Relaxed structures from a DFT study of a free-standing (010) film of 4 cation layers cut from non-polar orthorhombic (Pbcn) ZrO2; indexed on a 5.0 × 5.6 × 5.2 Å cell, bare

They can include metastable forms, forms that only their symmetry keeps from distorting, and reference structures, such as a clean host or a free molecule. Many lattices were held, and may come from another functional. Learned potentials proposed many of the starting structures, and made any amorphous part.

A film (16 O and 8 Zr atoms), relaxed in r2SCAN+rVV10:
24
Lattice="5.0287 0 0 0 5.183 0 0 0 23.8" pbc="T T F"
O 3.774 2.591 7.01
O 1.261 5.181 7.008
Zr 2.517 1.295 7.938
Zr 0.003 3.888 7.939
O 1.256 2.588 8.857
O 3.773 5.182 8.857
O 3.77 2.589 9.63
O 1.256 5.178 9.627
Zr 0 1.293 10.581
Zr 2.514 3.884 10.584
O 1.26 2.585 11.554
O 3.772 5.181 11.553
O 3.773 2.589 12.248
O 1.259 5.177 12.247
Zr 2.514 1.293 13.216
Zr 5.028 3.884 13.22
O 1.258 2.589 14.172
O 3.771 5.182 14.173
O 3.774 2.592 14.943
O 1.256 5.18 14.943
Zr 0.001 1.295 15.862
Zr 2.515 3.887 15.862
O 3.772 0 16.792
O 1.259 2.589 16.791

A film (16 O and 8 Zr atoms), relaxed in r2SCAN+rVV10:
24
Lattice="5.0287 0 0 0 5.183 0 0 0 24" pbc="T T F"
O 1.386 0.575 6.981
O 3.926 3.015 7.139
Zr 0.154 4.474 7.872
Zr 2.646 1.781 8.061
O 1.377 3.198 8.733
O 3.758 0.243 8.974
O 1.237 0.484 9.618
O 3.616 2.685 9.867
Zr 2.345 4.186 10.503
Zr 4.847 1.396 10.808
O 1.104 2.897 11.428
O 3.773 5.041 11.726
O 1.251 0.166 12.273
O 3.921 2.311 12.572
Zr 0.177 3.81 13.193
Zr 2.68 1.022 13.497
O 1.407 2.52 14.133
O 3.787 4.723 14.381
O 1.266 4.962 15.026
O 3.645 2.008 15.267
Zr 2.375 3.424 15.94
Zr 4.868 0.73 16.127
O 1.096 2.19 16.86
O 3.637 4.63 17.019

A film (16 O and 8 Zr atoms), relaxed in r2SCAN+rVV10 with its symmetry held:
24
Lattice="5.0287 0 0 0 5.183 0 0 0 24.1" pbc="T T F"
Zr 2.514 1.296 6.991
O 1.503 2.969 7.074
O 3.525 4.806 7.074
O 1.346 0.438 8.338
O 3.683 2.154 8.338
Zr 2.514 3.887 8.626
Zr 0 1.296 9.652
O 1.127 3.003 9.993
O 3.901 4.772 9.993
O 1.133 0.405 11.226
O 3.896 2.186 11.226
Zr 0 3.887 11.629
Zr 2.514 1.296 12.471
O 1.382 2.997 12.874
O 3.647 4.778 12.874
O 1.387 0.411 14.107
O 3.642 2.18 14.107
Zr 2.514 3.887 14.448
Zr 0 1.296 15.474
O 1.168 3.029 15.762
O 3.86 4.745 15.762
O 1.011 0.377 17.026
O 4.018 2.214 17.026
Zr 0 3.887 17.109
